Relaxed structures: Pa-3 RuTe2(100) on I4/mmm Ca4Bi2O(001)

1 cell of RuTe2(100) on 2 of Ca4Bi2O(001), with [001] along [1-10]; the film is strained by +4.1% and +4.1% in the plane and −1.4% along its normal. The learned potential PET-MAD placed the film on the substrate, for up to three pairs of terminations. DFT then relaxed up to 6 Å on each side of the interface, with the rest of the substrate held and the rest of the film rigid, and the same atoms of each slab alone.

The interface (12 Bi, 24 Ca, 6 O, 14 Ru and 28 Te atoms), relaxed in r2SCAN+rVV10:
84
Lattice="4.7218 4.7218 0 -4.7218 4.7218 0 0 0 57.6" pbc="T T F"
Ca -0.003 4.722 6.606
Ca 4.719 4.722 6.606
Bi 2.355 2.361 6.749
Bi 2.355 7.083 6.749
Ca 0 2.36 9.132
Ca -2.363 4.721 9.131
O -0.001 4.72 9.067
Ca 2.358 4.721 9.131
O 4.721 4.72 9.067
Ca -0.001 7.082 9.132
Bi -2.361 2.361 11.45
Bi 2.361 2.361 11.45
Ca 0 0 11.822
Ca 0 4.722 11.822
Ca -2.361 2.361 14.679
Ca 2.361 2.361 14.679
Bi 0 0 15.051
Bi 0 4.722 15.051
O -2.361 2.361 17.367
Ca 0 2.361 17.367
O 2.361 2.361 17.367
Ca -2.361 4.722 17.367
Ca 2.361 4.722 17.367
Ca 0 7.083 17.367
Bi 0 0 19.683
Bi 0 4.722 19.683
Ca -2.361 2.361 20.055
Ca 2.361 2.361 20.055
Ca 0 0 22.913
Ca 0 4.722 22.913
Bi -2.361 2.361 23.284
Bi 2.361 2.361 23.284
O 0.001 0.006 25.55
Ca -2.36 4.728 25.547
Ca 0.006 7.085 25.547
Ca 0.007 2.36 25.601
O 0.005 4.723 25.551
Ca 2.361 4.729 25.601
Bi -2.362 2.392 27.94
Bi -2.33 7.082 27.941
Ca -0.112 4.749 28.092
Ca 0.029 9.332 28.097
Te 0.016 1.353 30.698
Te 1.34 4.751 30.698
Ru 2.313 2.405 31.381
Ru 2.393 7.048 31.381
Te -1.218 4.768 32.035
Te 0.033 8.239 32.035
Te 1.233 2.436 33.724
Te 2.422 5.969 33.724
Ru 0.055 0.068 34.475
Ru 0.052 4.791 34.475
Te -2.311 3.649 35.265
Te -1.087 7.148 35.264
Te 0.045 1.268 36.858
Te 1.252 4.781 36.856
Ru -2.311 2.423 37.642
Ru 2.412 2.427 37.639
Te -1.152 4.788 38.424
Te 0.057 8.304 38.423
Te 1.212 2.427 40.02
Te 2.417 5.943 40.022
Ru 0.054 0.063 40.805
Ru 0.051 4.785 40.805
Te -2.316 3.626 41.588
Te -1.105 7.143 41.587
Te 0.045 1.268 43.186
Te 1.252 4.781 43.184
Ru -2.311 2.423 43.97
Ru 2.412 2.427 43.967
Te -1.152 4.788 44.752
Te 0.057 8.304 44.752
Te 1.212 2.427 46.348
Te 2.417 5.943 46.35
Ru 0.057 0.056 47.132
Ru 0.048 4.789 47.131
Te -2.309 3.662 47.866
Te -1.072 7.143 47.869
Te 0.068 1.3 49.621
Te 1.289 4.798 49.619
Ru -2.32 2.556 50.141
Ru -2.175 7.132 50.145
Te -1.252 4.8 51.009
Te 0.068 8.2 51.006

The strained slab of Pa-3 RuTe2(100) alone (14 Ru and 28 Te atoms), relaxed in r2SCAN+rVV10:
42
Lattice="4.7218 4.7218 0 -4.7218 4.7218 0 0 0 33.6" pbc="T T F"
Te 0.076 1.435 6.613
Te 1.415 4.816 6.611
Ru -2.268 2.345 7.467
Ru 2.327 2.472 7.468
Te -1.155 4.815 8.009
Te 0.074 8.308 8.011
Te 1.206 2.45 9.725
Te 2.431 5.947 9.724
Ru 0.061 0.085 10.459
Ru 0.065 4.803 10.458
Te -2.308 3.652 11.254
Te -1.088 7.155 11.253
Te 0.051 1.278 12.854
Te 1.257 4.792 12.852
Ru -2.306 2.433 13.638
Ru 2.418 2.437 13.636
Te -1.146 4.798 14.421
Te 0.063 8.314 14.42
Te 1.217 2.438 16.017
Te 2.423 5.953 16.019
Ru 0.059 0.074 16.801
Ru 0.057 4.795 16.802
Te -2.311 3.637 17.584
Te -1.1 7.153 17.583
Te 0.051 1.278 19.183
Te 1.257 4.792 19.18
Ru -2.306 2.433 19.966
Ru 2.418 2.437 19.964
Te -1.146 4.798 20.749
Te 0.063 8.314 20.748
Te 1.217 2.438 22.345
Te 2.423 5.953 22.347
Ru 0.062 0.067 23.128
Ru 0.053 4.799 23.127
Te -2.304 3.673 23.862
Te -1.067 7.154 23.866
Te 0.074 1.311 25.618
Te 1.294 4.808 25.615
Ru -2.315 2.567 26.137
Ru -2.169 7.142 26.142
Te -1.247 4.81 27.005
Te 0.074 8.211 27.003
